Relaxed point defects in LaMnGe2 (Cmcm)

Each is one defect in a periodic cell, named by the atoms that it adds and removes. Nearby atoms may have rearranged, and its site needn't be the most stable one. Unless it was free, the lattice is the bulk crystal's, which may come from another functional.

As in place of one La atom (AsGe40La19Mn20, net moment 0.3 μB), relaxed in r2SCAN:
80
Lattice="4.288 0 8.5295 8.576 0 -4.2648 17.1519 18.6023 8.5295" pbc="T T T"
Ge 6.844 0.697 -1.218
Ge 10.762 3.213 -0.998
Mn 12.873 4.618 -1.039
La 4.294 1.843 1.092
La 8.592 1.849 1.056
Mn 6.399 4.642 1.097
Mn 10.726 4.649 1.066
Ge 12.878 5.97 1.119
Ge 17.137 8.616 1.066
Ge 10.61 3.225 3.137
Ge 2.324 0.619 3.248
Ge 6.595 0.595 3.161
Ge 6.406 3.196 3.193
Mn 8.512 4.632 3.171
La 10.716 7.431 3.192
La 15.004 7.43 3.195
Ge 12.874 9.935 3.166
Ge 17.159 9.945 3.199
Ge 17.143 12.565 3.198
Mn 19.288 13.938 3.191
Ge 11.147 0.698 3.31
Mn 12.839 4.525 3.264
La 4.354 1.839 5.333
La 8.603 1.85 5.309
As 12.812 3.012 5.328
Mn 14.935 4.536 5.329
Mn 6.467 4.639 5.293
Mn 10.765 4.557 5.336
Ge 8.62 5.988 5.322
Ge 17.094 5.976 5.341
Ge 12.856 6.115 5.33
Ge 17.142 8.613 5.333
Ge 12.849 8.68 5.332
La 10.718 11.14 5.331
La 15.011 11.139 5.33
La 19.297 11.14 5.336
Mn 17.164 13.962 5.331
Mn 21.462 13.953 5.326
Ge 19.32 15.34 5.333
Ge 23.613 15.351 5.332
Ge 23.357 17.956 5.31
Ge 6.461 3.214 7.39
Mn 12.843 4.525 7.397
Ge 6.649 0.62 7.485
Ge 10.614 3.215 7.534
Mn 8.54 4.636 7.462
La 10.71 7.433 7.469
La 14.998 7.425 7.466
La 19.289 7.434 7.462
Ge 12.875 9.935 7.495
Ge 17.155 9.945 7.457
Ge 12.856 12.557 7.458
Ge 17.142 12.572 7.469
Ge 21.435 12.569 7.466
Mn 14.997 13.943 7.459
Mn 19.291 13.943 7.484
Mn 23.58 13.942 7.472
La 17.135 16.71 7.465
La 21.406 16.707 7.456
La 25.699 16.72 7.475
Ge 12.856 5.97 9.539
Ge 23.395 18.003 9.49
Ge 12.849 8.6 9.614
Ge 17.139 8.598 9.576
La 15.011 11.139 9.598
La 19.296 11.135 9.595
Mn 17.195 13.972 9.602
Mn 21.452 13.973 9.599
Ge 19.335 15.419 9.6
Ge 23.6 15.378 9.596
Ge 18.946 18.052 9.623
Ge 27.694 17.986 9.669
Ge 12.877 9.945 11.735
Ge 17.149 12.563 11.731
Mn 19.293 13.952 11.718
La 21.419 16.737 11.739
La 25.685 16.715 11.715
Mn 17.163 13.968 13.86
Ge 19.317 15.37 13.858
Ge 23.441 17.957 13.88

As in place of one Mn atom (AsGe40La20Mn19, net moment 4.4 μB), relaxed in r2SCAN:
80
Lattice="4.288 0 8.5295 8.576 0 -4.2648 17.1519 18.6023 8.5295" pbc="T T T"
Ge 6.469 0.652 -1.067
Ge 10.712 3.264 -1.066
Mn 12.855 4.631 -1.065
La 4.31 1.86 1.058
La 8.581 1.867 1.066
Mn 10.713 4.653 1.067
Ge 12.855 6.023 1.072
Ge 17.086 8.645 1.078
Ge 12.873 9.922 3.141
Ge 2.213 0.667 3.175
Ge 6.49 0.662 3.178
Ge 6.426 3.267 3.201
Ge 10.714 3.26 3.203
Mn 8.569 4.632 3.203
Mn 12.855 4.632 3.211
La 10.695 7.434 3.204
La 14.975 7.449 3.197
Ge 17.159 9.962 3.208
Ge 17.104 12.558 3.206
Ge 10.797 0.659 3.253
La 4.307 1.861 5.337
La 8.591 1.857 5.327
La 12.887 1.857 5.347
Mn 6.433 4.663 5.336
Mn 10.72 4.666 5.331
Mn 14.994 4.666 5.331
Ge 8.574 6.038 5.331
Ge 17.139 6.035 5.333
Ge 12.855 6.052 5.33
Ge 17.072 8.64 5.328
Ge 12.792 8.684 5.326
La 10.701 11.159 5.331
La 14.948 11.183 5.328
Mn 17.266 13.947 5.337
Mn 21.443 13.91 5.306
Ge 23.585 15.308 5.298
Ge 19.356 15.357 5.332
La 19.258 11.113 5.36
Ge 23.561 17.917 5.358
Mn 23.543 13.935 7.44
Mn 14.965 13.956 7.385
Ge 6.49 0.656 7.458
Ge 6.425 3.264 7.466
Ge 10.715 3.266 7.461
Mn 8.568 4.637 7.463
Mn 12.855 4.637 7.453
La 10.687 7.441 7.467
La 14.967 7.435 7.453
La 19.263 7.426 7.468
Ge 12.863 9.91 7.516
Ge 17.156 9.948 7.453
Ge 12.796 12.445 7.484
Ge 17.107 12.563 7.455
Ge 21.403 12.551 7.468
Mn 19.268 13.942 7.469
La 21.429 16.747 7.453
La 25.742 16.727 7.487
La 17.203 16.789 7.522
Mn 10.703 4.657 9.595
Ge 12.854 6.018 9.594
Ge 12.799 8.598 9.635
Ge 17.082 8.606 9.555
La 14.966 11.114 9.571
La 19.274 11.143 9.594
Mn 17.134 13.917 9.605
Mn 21.401 13.946 9.601
Ge 19.28 15.307 9.629
Ge 23.47 15.366 9.575
Ge 19.287 17.944 9.595
Ge 23.589 17.928 9.576
Ge 27.796 18.051 9.606
Ge 12.874 9.938 11.739
Ge 17.087 12.452 11.693
Mn 23.544 13.946 11.728
La 25.747 16.735 11.7
La 21.485 16.807 11.679
Mn 19.252 13.957 11.812
Ge 23.567 17.961 13.845
As 17.664 14.212 13.864
Ge 19.691 15.605 13.864

As in place of one Ge atom (AsGe39La20Mn20, net moment 0.1 μB), relaxed in r2SCAN:
80
Lattice="4.288 0 8.5295 8.576 0 -4.2648 17.1519 18.6023 8.5295" pbc="T T T"
Ge 6.451 0.643 -1.065
Ge 10.729 3.244 -1.053
Mn 12.862 4.638 -1.061
La 4.295 1.837 1.07
La 8.579 1.838 1.071
Mn 10.72 4.667 1.066
Ge 12.866 6.044 1.071
Ge 17.134 8.654 1.073
Ge 2.161 0.645 3.199
Ge 10.742 0.645 3.2
Ge 6.451 0.656 3.2
Ge 10.708 3.245 3.185
Ge 6.43 3.264 3.198
Mn 8.577 4.638 3.193
Mn 12.863 4.593 3.164
La 10.724 7.468 3.209
La 14.995 7.468 3.208
Ge 12.877 9.996 3.2
Ge 17.168 9.968 3.199
Ge 17.151 12.573 3.198
Mn 19.292 13.946 3.2
La 4.293 1.838 5.328
La 8.577 1.837 5.329
La 12.868 1.841 5.332
Mn 10.686 4.614 5.332
Mn 15.041 4.615 5.33
Mn 6.438 4.666 5.331
As 12.864 5.859 5.332
Ge 8.582 6.04 5.333
Ge 17.148 6.039 5.329
Ge 12.852 8.714 5.329
Ge 17.14 8.654 5.322
La 10.719 11.175 5.332
La 15.015 11.174 5.331
La 19.302 11.158 5.332
Mn 17.154 13.975 5.332
Mn 21.44 13.978 5.339
Ge 19.298 15.345 5.333
Ge 23.586 15.344 5.332
Ge 23.568 17.947 5.33
Ge 6.441 3.243 7.45
Ge 6.452 0.644 7.464
Ge 10.708 3.242 7.476
Mn 8.575 4.634 7.463
Mn 12.864 4.592 7.498
La 10.727 7.467 7.451
La 14.998 7.469 7.451
La 19.293 7.461 7.462
Ge 12.881 9.995 7.462
Ge 17.169 9.957 7.462
Ge 12.863 12.586 7.471
Ge 17.152 12.566 7.462
Ge 21.436 12.566 7.464
Mn 15.013 13.944 7.464
Mn 19.295 13.939 7.463
Mn 23.577 13.944 7.464
La 17.148 16.753 7.461
La 21.435 16.755 7.463
La 25.724 16.753 7.464
Mn 10.715 4.666 9.594
Ge 12.864 6.044 9.591
Ge 12.856 8.658 9.588
Ge 17.129 8.658 9.602
La 15.011 11.163 9.596
La 19.297 11.158 9.596
Mn 17.153 13.977 9.587
Mn 21.439 13.975 9.594
Ge 19.297 15.344 9.595
Ge 23.584 15.344 9.597
Ge 19.273 17.947 9.595
Ge 23.567 17.95 9.599
Ge 27.853 17.949 9.595
Ge 12.877 9.957 11.73
Ge 17.15 12.587 11.72
Mn 19.299 13.945 11.728
La 21.436 16.754 11.727
La 25.724 16.755 11.729
Mn 17.153 13.978 13.861
Ge 19.299 15.344 13.861
Ge 23.564 17.95 13.857
